Relaxed structures: Fm-3m KF(100) on P4mm PbTiO3(210)

5 cells of KF(100) on 2 of PbTiO3(210), with [031] along [001]; the film is strained by +4.4% and −0.9% in the plane and −0.4% along its normal. The learned potential PET-MAD placed the film on the substrate, for up to three pairs of terminations. DFT then relaxed up to 6 Å on each side of the interface, with the rest of the substrate held and the rest of the film rigid, and the same atoms of each slab alone.

The interface (35 F, 35 K, 66 O, 22 Pb and 22 Ti atoms), relaxed in r2SCAN+rVV10:
180
Lattice="8.2659 0 0 0 8.7102 0 0 0 50.4" pbc="T T F"
O 2.487 1.316 6.936
O 6.62 1.316 6.936
Pb 0.225 5.2 7.343
Pb 4.358 5.2 7.343
O 2.536 7.063 7.946
O 6.669 7.063 7.946
O 0.367 2.899 7.982
O 4.5 2.899 7.982
Pb 3.989 0.124 8.13
Pb 8.121 0.124 8.13
Ti 2.187 2.605 8.101
Ti 6.32 2.605 8.101
O 2.481 4.507 8.448
O 6.614 4.507 8.448
O 0.429 6.029 9.52
O 4.562 6.029 9.52
Ti 2.269 6.264 9.556
Ti 6.402 6.264 9.556
O 2.516 1.748 9.685
O 6.649 1.748 9.685
O 2.512 7.815 10.59
O 6.644 7.815 10.59
Pb 0.052 3.524 10.669
Pb 4.185 3.524 10.669
Ti 2.203 0.833 11.393
Ti 6.336 0.833 11.393
O 0.447 0.874 11.437
O 4.58 0.874 11.437
O 2.556 5.167 11.357
O 6.689 5.167 11.357
O 2.542 2.613 12.258
O 6.676 2.613 12.258
Pb 0.016 6.968 12.258
Pb 4.149 6.968 12.258
O 2.542 0 13.129
O 6.676 0 13.129
O 0.443 4.355 13.129
Ti 2.231 4.355 13.129
O 4.576 4.355 13.129
Ti 6.364 4.355 13.129
Pb 0.016 1.742 14
Pb 4.149 1.742 14
O 2.542 6.097 14
O 6.676 6.097 14
O 2.542 3.484 14.871
O 6.676 3.484 14.871
O 0.443 7.839 14.871
Ti 2.231 7.839 14.871
O 4.576 7.839 14.871
Ti 6.364 7.839 14.871
O 2.542 0.871 15.742
O 6.676 0.871 15.742
Pb 0.016 5.226 15.742
Pb 4.149 5.226 15.742
O 0.443 2.613 16.613
Ti 2.231 2.613 16.613
O 4.576 2.613 16.613
Ti 6.364 2.613 16.613
O 2.542 6.968 16.613
O 6.676 6.968 16.613
Pb 0.016 0 17.484
Pb 4.149 0 17.484
O 2.542 4.355 17.484
O 6.676 4.355 17.484
O 2.542 1.742 18.355
O 6.676 1.742 18.355
O 0.443 6.097 18.355
Ti 2.231 6.097 18.355
O 4.576 6.097 18.355
Ti 6.364 6.097 18.355
Pb 0.016 3.484 19.226
Pb 4.149 3.484 19.226
O 2.542 7.839 19.226
O 6.676 7.839 19.226
O 0.443 0.871 20.097
Ti 2.231 0.871 20.097
O 4.576 0.871 20.097
Ti 6.364 0.871 20.097
O 2.542 5.226 20.097
O 6.676 5.226 20.097
O 2.543 2.625 20.993
O 6.694 2.62 20.984
Pb 0.001 6.993 20.992
Pb 4.14 7.016 20.994
O 2.542 0.038 21.828
O 6.676 0.043 21.835
O 0.447 4.385 21.843
Ti 2.214 4.381 21.791
Ti 6.385 4.366 21.84
O 4.601 4.345 21.92
Pb 0.045 1.591 22.612
O 2.592 6.089 22.639
O 6.697 6.096 22.644
Pb 4.183 1.622 22.682
O 0.428 7.755 23.528
O 4.54 7.766 23.548
O 6.713 3.538 23.644
O 2.462 3.582 23.662
Ti 6.346 7.734 23.721
Ti 2.234 7.812 23.737
Pb 4.142 5.367 24.314
Pb 0.121 5.449 24.434
O 6.671 0.783 24.524
O 2.466 0.871 24.517
Ti 6.41 2.456 25.118
Ti 2.153 2.558 25.127
O 4.663 2.587 25.199
O 2.39 6.739 25.164
O 6.573 6.736 25.203
O 0.409 2.682 25.382
F 2.716 3.47 26.743
F 6.512 2.539 27.118
K 7.529 8.369 27.071
K 4.096 1.215 27.477
K 5.848 5.305 27.462
K 2.369 6.962 27.683
F 1.562 0.749 27.828
F 0.045 5.801 27.776
K 0.548 3.23 27.938
F 4.931 7.586 27.887
F 5.711 4.897 30.192
K 1.601 0.604 30.348
F 4.08 1.554 30.261
K 6.541 2.325 30.328
K 8.169 5.934 30.331
F 2.445 6.655 30.336
F 7.381 8.521 30.346
F 0.751 3.259 30.435
K 3.234 4.095 30.358
K 4.931 7.604 30.361
F 1.59 0.622 32.962
K 4.07 1.493 32.962
F 6.55 2.364 32.962
K 0.763 3.235 32.962
F 3.243 4.106 32.962
K 5.723 4.977 32.962
F 8.203 5.848 32.962
K 2.417 6.719 32.962
F 4.896 7.59 32.962
K 7.376 8.461 32.962
K 1.59 0.622 35.59
F 4.07 1.493 35.59
K 6.55 2.364 35.59
F 0.763 3.235 35.59
K 3.243 4.106 35.59
F 5.723 4.977 35.59
K 8.203 5.848 35.59
F 2.417 6.719 35.59
K 4.896 7.59 35.59
F 7.376 8.461 35.59
F 1.59 0.622 38.219
K 4.07 1.493 38.219
F 6.55 2.364 38.219
K 0.763 3.235 38.219
F 3.243 4.106 38.219
K 5.723 4.977 38.219
F 8.203 5.848 38.219
K 2.417 6.719 38.219
F 4.896 7.59 38.219
K 7.376 8.461 38.219
K 1.6 0.613 40.85
K 6.559 2.355 40.85
K 3.253 4.097 40.85
K 8.212 5.839 40.85
K 4.906 7.581 40.85
F 4.069 1.493 40.862
F 0.763 3.235 40.862
F 5.723 4.977 40.862
F 2.416 6.719 40.862
F 7.376 8.461 40.862
F 1.588 0.623 43.459
K 4.07 1.492 43.48
F 6.548 2.366 43.459
K 0.763 3.234 43.48
F 3.241 4.108 43.459
K 5.723 4.976 43.48
F 8.201 5.85 43.459
K 2.416 6.718 43.48
F 4.894 7.592 43.459
K 7.376 8.46 43.48

The strained slab of Fm-3m KF(100) alone (35 F and 35 K atoms), relaxed in r2SCAN+rVV10:
70
Lattice="8.2659 0 0 0 8.7102 0 0 0 28.8" pbc="T T F"
F 1.588 0.587 6.529
K 4.068 1.459 6.51
F 6.547 2.329 6.529
K 0.761 3.201 6.51
F 3.241 4.071 6.529
K 5.721 4.943 6.51
F 8.2 5.813 6.529
K 2.414 6.685 6.51
F 4.894 7.556 6.529
K 7.374 8.427 6.51
K 1.588 0.588 9.144
F 4.067 1.459 9.135
K 6.548 2.33 9.144
F 0.761 3.201 9.135
K 3.242 4.072 9.144
F 5.721 4.943 9.135
K 8.201 5.814 9.144
F 2.414 6.685 9.135
K 4.895 7.556 9.144
F 7.374 8.427 9.135
F 1.589 0.588 11.772
K 4.069 1.459 11.772
F 6.548 2.33 11.772
K 0.762 3.201 11.772
F 3.242 4.072 11.772
K 5.722 4.943 11.772
F 8.201 5.814 11.772
K 2.415 6.685 11.772
F 4.895 7.556 11.772
K 7.375 8.427 11.772
K 1.589 0.588 14.4
F 4.069 1.459 14.4
K 6.548 2.33 14.4
F 0.762 3.201 14.4
K 3.242 4.072 14.4
F 5.722 4.943 14.4
K 8.201 5.814 14.4
F 2.415 6.685 14.4
K 4.895 7.556 14.4
F 7.375 8.427 14.4
F 1.589 0.588 17.029
K 4.069 1.459 17.029
F 6.548 2.33 17.029
K 0.762 3.201 17.029
F 3.242 4.072 17.029
K 5.722 4.943 17.029
F 8.201 5.814 17.029
K 2.415 6.685 17.029
F 4.895 7.556 17.029
K 7.375 8.427 17.029
K 1.598 0.579 19.66
F 4.068 1.459 19.672
K 6.558 2.321 19.66
F 0.762 3.201 19.672
K 3.252 4.063 19.66
F 5.721 4.943 19.672
K 8.211 5.805 19.66
F 2.415 6.685 19.672
K 4.905 7.547 19.66
F 7.375 8.427 19.672
F 1.587 0.589 22.27
K 4.068 1.458 22.29
F 6.546 2.331 22.27
K 0.762 3.2 22.29
F 3.24 4.073 22.27
K 5.721 4.942 22.29
F 8.199 5.815 22.27
K 2.415 6.684 22.29
F 4.893 7.558 22.27
K 7.375 8.426 22.29

The interface (35 F, 35 K, 66 O, 22 Pb and 22 Ti atoms), relaxed in r2SCAN+rVV10:
180
Lattice="8.2659 0 0 0 8.7102 0 0 0 50.4" pbc="T T F"
O 0.549 2.516 6.869
O 4.681 2.516 6.869
Ti 2.258 2.722 7.326
Ti 6.391 2.722 7.326
O 2.388 7.176 7.261
O 6.521 7.176 7.261
Pb 0.102 8.415 7.913
Pb 4.235 8.415 7.913
O 2.443 4.346 7.999
O 6.576 4.346 7.999
O 2.506 1.66 8.746
O 6.639 1.66 8.746
Ti 2.212 6.16 8.705
Ti 6.345 6.16 8.705
O 0.398 6.185 8.905
O 4.53 6.185 8.905
O 2.563 7.834 9.799
O 6.696 7.834 9.799
Pb 0.036 3.622 9.857
Pb 4.169 3.622 9.857
Ti 2.231 0.823 10.602
Ti 6.364 0.823 10.602
O 0.466 0.871 10.562
O 4.599 0.871 10.562
O 2.557 5.187 10.621
O 6.69 5.187 10.621
O 2.568 2.607 11.438
O 6.701 2.607 11.438
Pb 0.001 6.95 11.429
Pb 4.134 6.95 11.429
O 2.542 0 12.34
O 6.676 0 12.34
O 0.443 4.355 12.34
Ti 2.231 4.355 12.34
O 4.576 4.355 12.34
Ti 6.364 4.355 12.34
Pb 0.016 1.742 13.211
Pb 4.149 1.742 13.211
O 2.542 6.097 13.211
O 6.676 6.097 13.211
O 2.542 3.484 14.082
O 6.676 3.484 14.082
O 0.443 7.839 14.082
Ti 2.231 7.839 14.082
O 4.576 7.839 14.082
Ti 6.364 7.839 14.082
O 2.542 0.871 14.953
O 6.676 0.871 14.953
Pb 0.016 5.226 14.953
Pb 4.149 5.226 14.953
O 0.443 2.613 15.824
Ti 2.231 2.613 15.824
O 4.576 2.613 15.824
Ti 6.364 2.613 15.824
O 2.542 6.968 15.824
O 6.676 6.968 15.824
Pb 0.016 0 16.695
Pb 4.149 0 16.695
O 2.542 4.355 16.695
O 6.676 4.355 16.695
O 2.542 1.742 17.566
O 6.676 1.742 17.566
O 0.443 6.097 17.566
Ti 2.231 6.097 17.566
O 4.576 6.097 17.566
Ti 6.364 6.097 17.566
Pb 0.016 3.484 18.437
Pb 4.149 3.484 18.437
O 2.542 7.839 18.437
O 6.676 7.839 18.437
O 0.443 0.871 19.308
Ti 2.231 0.871 19.308
O 4.576 0.871 19.308
Ti 6.364 0.871 19.308
O 2.542 5.226 19.308
O 6.676 5.226 19.308
O 2.551 2.624 20.156
O 6.668 2.605 20.183
Pb 4.141 6.968 20.181
Pb 8.259 6.963 20.185
O 4.584 4.338 21.033
O 0.44 4.356 21.029
Ti 2.201 4.377 21.011
O 6.673 8.707 21.036
O 2.571 0.037 21.068
Ti 6.344 4.354 21.064
Pb 4.182 1.731 21.828
Pb 8.235 1.721 21.9
O 2.558 6.09 21.899
O 6.672 6.074 21.933
O 2.51 3.478 22.738
O 6.659 3.446 22.809
Ti 2.253 7.738 22.813
O 0.453 7.842 22.807
Ti 6.367 7.783 22.813
O 4.558 7.913 22.847
O 6.742 0.804 23.667
O 2.506 0.809 23.848
Pb 8.034 5.172 23.89
Pb 4 5.202 23.99
Ti 2.181 2.685 24.351
O 2.557 6.982 24.508
O 6.708 7.031 24.507
O 4.556 2.337 24.561
O 0.403 2.462 24.62
Ti 6.353 2.626 24.587
Pb 4.222 0.016 25.099
Pb 0.082 8.62 25.089
O 2.615 4.035 25.431
O 6.516 4.187 25.414
F 6.606 1.563 26.324
K 2.284 6.655 27.412
F 3.208 0.88 27.53
K 4.029 3.527 27.482
K 0.774 1.945 27.645
K 7.264 5.439 27.57
F 8.168 7.891 27.801
F 4.758 6.071 27.863
F 1.288 4.37 28.03
K 5.664 8.471 27.958
K 3.122 0.833 30.284
F 0.646 1.731 30.336
F 4.039 3.395 30.295
F 5.667 0.059 30.437
K 1.535 4.369 30.444
F 7.24 5.182 30.364
K 4.768 6.027 30.404
F 2.356 6.969 30.383
K 8.174 7.794 30.381
K 6.494 2.625 30.465
F 3.165 0.849 33.017
K 0.685 1.72 33.017
F 6.471 2.592 33.017
K 3.992 3.463 33.017
F 1.512 4.334 33.017
K 7.298 5.205 33.017
F 4.818 6.076 33.017
K 2.338 6.947 33.017
F 8.125 7.818 33.017
K 5.645 8.689 33.017
K 3.165 0.849 35.645
F 0.685 1.72 35.645
K 6.471 2.592 35.645
F 3.992 3.463 35.645
K 1.512 4.334 35.645
F 7.298 5.205 35.645
K 4.818 6.076 35.645
F 2.338 6.947 35.645
K 8.125 7.818 35.645
F 5.645 8.689 35.645
F 3.165 0.849 38.274
K 0.685 1.72 38.274
F 6.471 2.592 38.274
K 3.992 3.463 38.274
F 1.512 4.334 38.274
K 7.298 5.205 38.274
F 4.818 6.076 38.274
K 2.338 6.947 38.274
F 8.125 7.818 38.274
K 5.645 8.689 38.274
K 3.175 0.858 40.905
F 0.685 1.72 40.917
K 6.481 2.6 40.905
F 3.991 3.462 40.917
K 1.522 4.342 40.905
F 7.298 5.204 40.917
K 4.828 6.084 40.905
F 2.338 6.946 40.917
K 8.134 7.826 40.905
F 5.645 8.688 40.917
F 3.163 0.848 43.515
K 0.685 1.721 43.535
F 6.469 2.59 43.515
K 3.991 3.463 43.535
F 1.51 4.332 43.515
K 7.298 5.205 43.535
F 4.816 6.074 43.515
K 2.338 6.947 43.535
F 8.123 7.816 43.515
K 5.645 8.689 43.535
